Relaxed structures from a DFT study of PH3 adsorbed on Ni-terminated δ-Ni2Si(100) (axes b < a < c)

They can include metastable forms and reference structures, such as a clean host or a free molecule. Learned potentials proposed many of the starting structures, and made any amorphous part.

A slab (H3Ni48PSi24), relaxed in rev-vdW-DF2 with the first 32 atoms held:
76
Lattice="10.2355 0 0 -0.551 10.2207 0 0 0 22.5" pbc="T T F"
Ni 0.311 1.679 6
Ni 7.85 4.234 6
Ni 5.154 6.789 6
Ni 2.457 9.344 6
Ni 4.737 0.949 6.646
Ni 2.041 3.504 6.646
Ni 9.58 6.059 6.646
Ni 6.883 8.614 6.646
Si 9.008 0.055 6.872
Si 6.311 2.61 6.872
Si 3.615 5.165 6.872
Si 0.918 7.72 6.872
Si 2.542 1.332 7.232
Si -0.155 3.887 7.232
Si 7.384 6.443 7.232
Si 4.687 8.998 7.232
Ni 8.507 2.226 7.459
Ni 5.81 4.782 7.459
Ni 3.114 7.337 7.459
Ni 0.417 9.892 7.459
Ni 6.777 0.401 8.104
Ni 4.081 2.956 8.104
Ni 1.384 5.511 8.104
Ni 8.923 8.067 8.104
Ni 0.762 2.154 8.508
Ni 8.3 4.709 8.508
Ni 5.604 7.264 8.508
Ni 2.907 9.819 8.508
Ni 9.268 0.329 9.154
Ni 6.571 2.884 9.154
Ni 3.874 5.439 9.154
Ni 1.178 7.994 9.154
Si 4.998 1.22 9.345
Si 2.304 3.775 9.327
Si 9.836 6.337 9.328
Si 7.14 8.89 9.345
Si 8.731 2.463 9.791
Si 6.036 5.019 9.788
Si 3.332 7.567 9.795
Si 0.642 10.13 9.788
Ni 2.777 1.576 9.923
Ni 0.078 4.133 9.912
Ni 7.615 6.69 9.924
Ni 4.918 9.242 9.927
Ni 7.196 0.844 10.54
Ni 4.506 3.388 10.532
Ni 9.331 8.514 10.532
Ni 1.785 5.935 10.583
Ni 5.191 6.827 11.041
Ni 2.493 9.384 11.041
Ni 0.349 1.713 11.051
Ni 7.883 4.274 11.05
Ni 2.017 3.48 11.548
Ni 9.558 6.035 11.55
Ni 4.716 0.922 11.575
Ni 6.857 8.591 11.574
Si 2.52 1.311 12.25
Ni 8.481 2.2 12.224
Si -0.167 3.875 12.23
Ni 5.775 4.748 12.221
Si 3.538 5.091 12.246
Si 7.364 6.42 12.25
Ni 3.091 7.314 12.216
Ni 0.386 9.854 12.221
Si 6.243 2.534 12.286
Si 0.849 7.639 12.251
Si 4.67 8.98 12.259
Si 8.385 10.204 12.285
Ni 6.738 0.359 12.904
Ni 4.038 2.914 12.884
Ni 8.882 8.023 12.884
Ni 1.348 5.471 12.981
P 1.286 5.395 15.124
H 1.514 4.159 15.791
H 0.089 5.752 15.806
H 2.178 6.186 15.901

A slab (H3Ni48PSi24), relaxed in rev-vdW-DF2 with the first 32 atoms held:
76
Lattice="10.2355 0 0 -0.551 10.2207 0 0 0 22.5" pbc="T T F"
Ni 0.311 1.679 6
Ni 7.85 4.234 6
Ni 5.154 6.789 6
Ni 2.457 9.344 6
Ni 4.737 0.949 6.646
Ni 2.041 3.504 6.646
Ni 9.58 6.059 6.646
Ni 6.883 8.614 6.646
Si 9.008 0.055 6.872
Si 6.311 2.61 6.872
Si 3.615 5.165 6.872
Si 0.918 7.72 6.872
Si 2.542 1.332 7.232
Si -0.155 3.887 7.232
Si 7.384 6.443 7.232
Si 4.687 8.998 7.232
Ni 8.507 2.226 7.459
Ni 5.81 4.782 7.459
Ni 3.114 7.337 7.459
Ni 0.417 9.892 7.459
Ni 6.777 0.401 8.104
Ni 4.081 2.956 8.104
Ni 1.384 5.511 8.104
Ni 8.923 8.067 8.104
Ni 0.762 2.154 8.508
Ni 8.3 4.709 8.508
Ni 5.604 7.264 8.508
Ni 2.907 9.819 8.508
Ni 9.268 0.329 9.154
Ni 6.571 2.884 9.154
Ni 3.874 5.439 9.154
Ni 1.178 7.994 9.154
Si 2.305 3.771 9.345
Si 9.837 6.331 9.342
Si 7.136 8.892 9.345
Si 4.998 1.224 9.352
Si 8.733 2.464 9.789
Si 6.035 5.02 9.789
Si 3.35 7.58 9.769
Si 0.647 10.141 9.769
Ni 2.778 1.584 9.938
Ni 0.08 4.14 9.925
Ni 7.624 6.691 9.925
Ni 4.926 9.247 9.938
Ni 7.203 0.847 10.544
Ni 4.503 3.405 10.544
Ni 1.841 5.925 10.559
Ni 9.311 8.545 10.559
Ni 0.347 1.705 11.04
Ni 5.178 6.826 11.04
Ni 2.512 9.402 11.035
Ni 7.863 4.248 11.053
Ni 4.727 0.938 11.581
Ni 2.031 3.499 11.592
Ni 9.524 6.001 11.59
Ni 6.878 8.604 11.592
Si 0.928 7.731 11.818
Ni 8.473 2.185 12.249
Si -0.15 3.778 12.211
Ni 5.771 4.746 12.249
Si 7.274 6.442 12.211
Ni 3.101 7.311 12.231
Ni 0.392 9.878 12.23
Si 2.533 1.321 12.269
Si 6.244 2.539 12.303
Si 3.548 5.09 12.297
Si 4.677 8.988 12.268
Si 8.385 10.204 12.296
Ni 6.735 0.367 12.92
Ni 4.049 2.912 12.92
Ni 1.299 5.503 12.962
Ni 8.919 7.981 12.962
P 9.734 6.222 13.914
H 0.952 6.079 14.507
H 9.513 7.666 14.507
H 8.995 5.443 14.844

A slab (H3Ni48PSi24), relaxed in rev-vdW-DF2 with the first 32 atoms held:
76
Lattice="10.2355 0 0 -0.551 10.2207 0 0 0 22.5" pbc="T T F"
Ni 0.311 1.679 6
Ni 7.85 4.234 6
Ni 5.154 6.789 6
Ni 2.457 9.344 6
Ni 4.737 0.949 6.646
Ni 2.041 3.504 6.646
Ni 9.58 6.059 6.646
Ni 6.883 8.614 6.646
Si 9.008 0.055 6.872
Si 6.311 2.61 6.872
Si 3.615 5.165 6.872
Si 0.918 7.72 6.872
Si 2.542 1.332 7.232
Si -0.155 3.887 7.232
Si 7.384 6.443 7.232
Si 4.687 8.998 7.232
Ni 8.507 2.226 7.459
Ni 5.81 4.782 7.459
Ni 3.114 7.337 7.459
Ni 0.417 9.892 7.459
Ni 6.777 0.401 8.104
Ni 4.081 2.956 8.104
Ni 1.384 5.511 8.104
Ni 8.923 8.067 8.104
Ni 0.762 2.154 8.508
Ni 8.3 4.709 8.508
Ni 5.604 7.264 8.508
Ni 2.907 9.819 8.508
Ni 9.268 0.329 9.154
Ni 6.571 2.884 9.154
Ni 3.874 5.439 9.154
Ni 1.178 7.994 9.154
Si 4.994 1.224 9.345
Si 2.302 3.775 9.345
Si 9.843 6.33 9.328
Si 7.139 8.892 9.327
Si 8.732 2.464 9.788
Si 6.035 5.019 9.791
Si 3.339 7.574 9.788
Si 0.635 10.122 9.795
Ni 2.773 1.576 9.927
Ni 0.08 4.131 9.924
Ni 7.617 6.688 9.912
Ni 4.918 9.245 9.924
Ni 7.185 0.849 10.532
Ni 4.5 3.399 10.54
Ni 1.809 5.943 10.532
Ni 9.325 8.49 10.583
Ni 0.347 1.719 11.041
Ni 7.889 4.269 11.05
Ni 2.495 9.382 11.041
Ni 5.186 6.829 11.051
Ni 9.556 6.037 11.55
Ni 6.86 8.59 11.548
Ni 4.712 0.926 11.575
Ni 2.019 3.477 11.575
Ni 8.476 2.189 12.22
Ni 5.786 4.755 12.223
Si 7.372 6.43 12.23
Ni 3.077 7.304 12.22
Ni 0.395 9.869 12.215
Si 8.387 10.195 12.245
Si 2.525 1.314 12.26
Si 6.239 2.538 12.285
Si -0.177 3.866 12.25
Si 3.547 5.09 12.284
Si 0.84 7.647 12.25
Si 4.667 8.975 12.25
Ni 6.737 0.356 12.883
Ni 4.041 2.915 12.903
Ni 1.342 5.469 12.883
Ni 8.884 8.029 12.981
P 8.812 7.966 15.123
H 9.24 6.794 15.808
H 7.564 8.123 15.79
H 9.547 8.906 15.898
